Relaxed structures from a DFT study of gaseous GaH2(OSiMe3); name: dihydrido(trimethylsiloxo)gallium

They can include metastable forms and fragments. An ion may have rearranged or come apart. Learned potentials proposed many of the starting structures.

The neutral form of GaH2(OSiMe3) (3 C, 1 Ga, 11 H, 1 O and 1 Si atoms, singlet), relaxed in ωB97X-D3(BJ):
17
pbc="F F F"
Ga -2.615 0.762 0.891
H -2.623 1.917 -0.163
H -3.737 0.396 1.909
C 1.329 -1.608 0.676
Si 0.227 -0.23 0.073
C 1.074 1.423 0.306
C -0.171 -0.466 -1.741
O -1.166 -0.267 0.953
H 2.279 -1.629 0.117
H 1.565 -1.484 1.745
H 0.838 -2.587 0.551
H 1.311 1.601 1.368
H 0.433 2.25 -0.044
H 2.017 1.469 -0.263
H -0.683 -1.427 -1.912
H 0.746 -0.459 -2.353
H -0.825 0.34 -2.112

The cation of GaH2(OSiMe3) (3 C, 1 Ga, 11 H, 1 O and 1 Si atoms, charge +1, doublet), relaxed in ωB97X-D3(BJ):
17
pbc="F F F"
Ga -2.834 0.668 1.349
H -2.75 2.146 1.786
H -3.839 -0.502 1.372
C 1.188 -1.413 0.862
Si 0.075 -0.335 -0.13
C 1.203 1.562 -0.012
C 0.039 -0.555 -1.957
O -1.253 0.151 0.56
H 2.184 -1.497 0.402
H 1.29 -1.063 1.899
H 0.739 -2.422 0.885
H 1.224 1.71 1.074
H 0.546 2.217 -0.594
H 2.125 1.211 -0.493
H -0.503 -1.493 -2.168
H 1.054 -0.65 -2.372
H -0.49 0.265 -2.464

The anion of GaH2(OSiMe3) (3 C, 1 Ga, 11 H, 1 O and 1 Si atoms, charge -1, doublet), relaxed in ωB97X-D3(BJ):
17
pbc="F F F"
Ga 2.023 0.038 -2.188
H 2.364 1.405 -1.37
H 3.269 -0.989 -2.306
C 0.788 0.124 1.551
Si -0.216 -0.233 -0.006
C -1.068 1.378 -0.494
C -1.574 -1.454 0.48
O 0.676 -0.855 -1.185
H 1.262 -0.799 1.926
H 1.59 0.843 1.317
H 0.162 0.545 2.357
H -1.684 1.78 0.329
H -0.312 2.132 -0.768
H -1.718 1.222 -1.371
H -2.225 -1.67 -0.383
H -2.204 -1.059 1.297
H -1.133 -2.408 0.815

The neutral form of GaH(OSiMe3) (3 C, 1 Ga, 10 H, 1 O and 1 Si atoms, doublet), relaxed in ωB97X-D3(BJ):
16
pbc="F F F"
Ga -0.821 1.429 -2.617
H -1.397 1.045 -4.063
C -0.004 -1.942 0.436
Si -0.007 -0.124 0.02
C 1.728 0.568 0.14
C -1.125 0.806 1.197
O -0.566 0.041 -1.523
H 0.362 -2.112 1.462
H 0.647 -2.502 -0.254
H -1.018 -2.364 0.361
H 1.743 1.643 -0.103
H 2.132 0.45 1.159
H 2.409 0.052 -0.556
H -2.16 0.433 1.137
H -1.137 1.883 0.964
H -0.785 0.693 2.24

The cation of GaH(OSiMe3) (3 C, 1 Ga, 10 H, 1 O and 1 Si atoms, charge +1, singlet), relaxed in ωB97X-D3(BJ):
16
pbc="F F F"
Ga -0.346 -2.36 0.51
H 0.028 -3.816 0.33
C 0.954 -0.914 -0.726
Si -0.305 0.238 0.237
C -1.372 1.095 -0.991
C 0.646 1.312 1.387
O -1.169 -0.949 1.078
H 0.596 -1.563 -1.553
H 1.766 -1.433 -0.175
H 1.51 -0.13 -1.273
H -0.793 1.826 -1.578
H -1.857 0.394 -1.686
H -2.167 1.647 -0.462
H 1.254 2.045 0.833
H 1.311 0.734 2.046
H -0.055 1.874 2.025

The anion of GaH(OSiMe3) (3 C, 1 Ga, 10 H, 1 O and 1 Si atoms, charge -1, singlet), relaxed in ωB97X-D3(BJ):
16
pbc="F F F"
Ga 2.653 1.6 -1.144
H 1.27 2.626 -0.876
C -1.034 0.28 -1.337
Si 0.258 -0.199 -0.048
C -0.056 -2.017 0.377
C -0.109 0.787 1.518
O 1.767 -0.018 -0.57
H -0.902 1.34 -1.608
H -0.913 -0.328 -2.25
H -2.062 0.136 -0.96
H 0.103 -2.653 -0.511
H -1.086 -2.182 0.739
H 0.643 -2.356 1.16
H 0.571 0.486 2.332
H -1.148 0.638 1.862
H 0.046 1.859 1.317
